Relaxed surfaces of Hf4Pt3Ni (Pmm2)

Miller indices refer to the conventional cell with roughly a = 4.2 Å, b = 3.3 Å, c = 10.2 Å. A slab's termination, or an adsorbate's site, needn't be the most stable one. Unless it was free, the lattice is the bulk crystal's, which may come from another functional.

A (001) slab (8 Hf, 2 Ni and 6 Pt atoms), relaxed in r2SCAN with the first 8 atoms held:
16
Lattice="3.3521 0 0 0 4.2335 0 0 0 33.1253" pbc="T T F"
Hf 1.676 0 12.64
Ni 0 2.117 13.141
Pt 0 0 14.905
Hf 1.676 2.117 15.439
Hf 0 0 17.686
Pt 1.676 2.117 18.192
Pt 1.676 0 20.103
Hf 0 2.117 20.682
Hf 0 0 7.618
Pt 1.676 2.117 8.004
Pt 1.676 0 9.909
Hf 0 2.117 10.484
Hf 1.676 0 22.835
Ni 0 2.117 23.343
Pt 0 0 25.082
Hf 1.676 2.117 25.49

A (001) slab (8 Hf, 2 Ni and 6 Pt atoms), relaxed in r2SCAN with the first 8 atoms held:
16
Lattice="3.3521 0 0 0 4.2335 0 0 0 33.4612" pbc="T T F"
Pt 0 0 12.488
Hf 1.676 2.117 13.022
Hf 0 0 15.269
Pt 1.676 2.117 15.775
Pt 1.676 0 17.686
Hf 0 2.117 18.265
Hf 1.676 0 20.409
Ni 0 2.117 20.91
Pt 1.676 0 7.6
Hf 0 2.117 8.171
Hf 1.676 0 10.217
Ni 0 2.117 10.701
Pt 0 0 22.695
Hf 1.676 2.117 23.196
Hf 0 0 25.388
Pt 1.676 2.117 25.833

A (111) slab (20 Hf, 5 Ni and 15 Pt atoms), relaxed in r2SCAN with the first 12 atoms held:
40
Lattice="5.3999 0 0 2.0809 10.5195 0 0 0 26.0105" pbc="T T F"
Ni 1.659 3.727 10.876
Pt 2.7 8.947 10.866
Pt 3.319 5.107 12.589
Pt 4.359 10.468 12.616
Hf 6.019 5.624 12.723
Hf 4.978 0.509 12.76
Hf 2.279 2.586 13.296
Hf 3.319 7.8 13.284
Ni 4.978 3.07 13.421
Pt 6.019 8.29 13.411
Pt 1.238 4.45 15.134
Pt 2.279 9.812 15.16
Pt 1.162 1.228 7.637
Pt 2.249 6.373 7.613
Hf 3.868 1.816 7.749
Hf 4.929 6.903 7.684
Hf 2.209 9.065 8.22
Pt 4.955 9.54 8.211
Hf 1.117 3.844 8.341
Ni 3.838 4.317 8.425
Pt 4.396 0.595 10.029
Pt 5.419 5.778 10.04
Hf 1.698 1.156 10.214
Hf 2.718 6.293 10.191
Hf 5.381 8.472 10.689
Hf 4.372 3.219 10.774
Hf 3.943 4.982 15.277
Hf 4.983 10.362 15.331
Hf 5.535 1.945 15.778
Hf 6.607 7.15 15.836
Ni 2.852 2.416 15.995
Pt 3.913 7.629 16.001
Pt 4.466 3.868 17.702
Hf 1.809 4.365 17.775
Pt 5.462 9.214 17.785
Hf 2.805 9.756 17.788
Hf 3.437 1.343 18.217
Ni 0.793 1.837 18.172
Hf 4.465 6.512 18.339
Pt 1.77 7.027 18.406

A (110) slab (16 Hf, 4 Ni and 12 Pt atoms), relaxed in r2SCAN with the first 16 atoms held:
32
Lattice="5.3999 0 0 0 10.1859 0 0 0 24.1981" pbc="T T F"
Pt 4.359 0.964 10.128
Hf 1.659 1.543 10.128
Hf 4.359 3.688 10.128
Ni 1.659 4.188 10.128
Pt 3.319 5.952 11.442
Hf 0.619 6.487 11.442
Hf 3.319 8.733 11.442
Pt 0.619 9.24 11.442
Pt 2.279 0.964 12.756
Hf 4.978 1.543 12.756
Hf 2.279 3.688 12.756
Ni 4.978 4.188 12.756
Pt 1.238 5.952 14.07
Hf 3.938 6.487 14.07
Hf 1.238 8.733 14.07
Pt 3.938 9.24 14.07
Pt 1.108 1.021 7.597
Hf 3.818 1.563 7.607
Hf 1.094 3.694 7.701
Ni 3.745 4.138 7.783
Pt 0.066 5.991 8.812
Hf 2.731 6.519 8.835
Hf 0.053 8.738 8.823
Pt 2.789 9.239 8.776
Hf 2.84 1.54 15.349
Hf 0.136 3.672 15.276
Ni 2.841 4.192 15.299
Pt 0.111 0.975 15.42
Pt 4.456 5.99 16.592
Hf 1.785 6.49 16.615
Hf 4.5 8.699 16.615
Pt 1.802 9.173 16.597

A (112) slab (20 Hf, 5 Ni and 15 Pt atoms), relaxed in r2SCAN with the first 14 atoms held:
40
Lattice="5.3999 0 0 -1.2381 11.4621 0 0 0 26.9688" pbc="T T F"
Ni 0.421 5.529 11.314
Pt 1.04 1.46 12.171
Hf 4.162 10.171 12.23
Hf 3.74 1.974 12.436
Pt 1.462 10.621 12.462
Pt 2.081 6.494 13.29
Hf 1.04 3.88 13.42
Hf -0.619 6.97 13.536
Ni 3.74 4.324 13.649
Pt 4.359 0.254 14.506
Hf 2.081 8.966 14.566
Hf 1.659 0.769 14.772
Pt -0.619 9.416 14.798
Pt 0 5.289 15.626
Pt 0.033 3.999 7.613
Hf 2.685 4.466 8.004
Pt 0.988 8.878 8.729
Hf -0.055 6.25 8.895
Hf 3.655 9.378 8.947
Ni 2.623 6.688 9.107
Pt 3.095 2.613 9.81
Hf 0.85 11.381 9.899
Pt 4.818 0.332 10.11
Hf 0.415 3.139 10.065
Pt 4.193 7.728 10.97
Hf 3.154 5.059 11.119
Hf 1.485 8.205 11.226
Hf 4.298 2.684 15.694
Hf 2.702 5.769 15.868
Ni 1.602 3.095 15.996
Pt 1.027 10.523 16.844
Hf 0.042 7.782 16.978
Pt 2.772 8.243 17.144
Hf 3.745 11.001 17.053
Hf 2.208 1.52 17.915
Ni 4.944 2.016 18.001
Pt 3.18 4.108 17.96
Hf 0.506 4.552 18.157
Hf 3.137 6.509 19.055
Pt 0.404 6.842 19.411

A (110) slab (32 Hf, 8 Ni and 24 Pt atoms), relaxed in r2SCAN:
64
Lattice="5.3999 0 0 0 20.3718 0 0 0 25.5122" pbc="T T F"
Pt 1.086 11.182 7.675
Hf 3.792 11.743 7.732
Hf 0.962 13.856 7.785
Ni 3.609 14.27 7.996
Hf 2.836 6.525 8.832
Pt 2.834 9.208 8.768
Hf 0.049 18.876 8.838
Pt 2.741 19.396 8.849
Pt 0.159 6.015 8.873
Hf 0.087 8.759 8.888
Pt 5.382 16.162 8.878
Hf 2.648 16.65 8.88
Pt 4.481 0.995 9.956
Hf 1.742 1.543 10.057
Hf 4.441 3.705 10.095
Ni 1.757 4.201 10.147
Hf 1.588 11.717 10.218
Ni 1.627 14.352 10.17
Pt 4.284 11.151 10.264
Hf 4.349 13.849 10.348
Pt 3.348 5.993 11.388
Hf 0.648 6.516 11.404
Hf 3.251 8.736 11.416
Hf 3.276 18.916 11.37
Pt 0.567 19.403 11.396
Pt 0.558 9.262 11.501
Pt 3.23 16.136 11.472
Hf 0.536 16.686 11.475
Hf 4.982 1.537 12.569
Hf 2.36 3.668 12.647
Ni 5.048 4.211 12.583
Pt 2.272 0.935 12.651
Pt 2.285 11.121 12.862
Hf 4.975 11.723 12.943
Hf 2.197 13.854 12.865
Ni 4.909 14.397 12.929
Pt 1.327 5.95 14.04
Hf 4.022 6.5 14.038
Pt 3.999 19.448 14.012
Hf 1.281 8.73 14.142
Pt 3.99 9.218 14.116
Pt 1.209 16.179 14.124
Hf 3.909 16.702 14.108
Hf 1.307 18.922 14.096
Pt 0.274 0.965 15.248
Hf 0.208 3.663 15.164
Hf 2.969 1.531 15.294
Ni 2.93 4.166 15.342
Hf 0.116 13.891 15.417
Ni 2.8 14.387 15.365
Hf 2.815 11.729 15.455
Pt 0.076 11.181 15.556
Pt 4.575 5.976 16.634
Hf 1.909 6.464 16.632
Pt 4.398 16.201 16.64
Hf 4.47 18.945 16.625
Hf 4.508 8.69 16.674
Pt 1.816 9.21 16.663
Hf 1.721 16.711 16.68
Pt 1.724 19.394 16.744
Ni 0.948 4.084 17.516
Hf 3.595 3.67 17.727
Pt 3.471 0.997 17.838
Hf 0.765 1.557 17.781
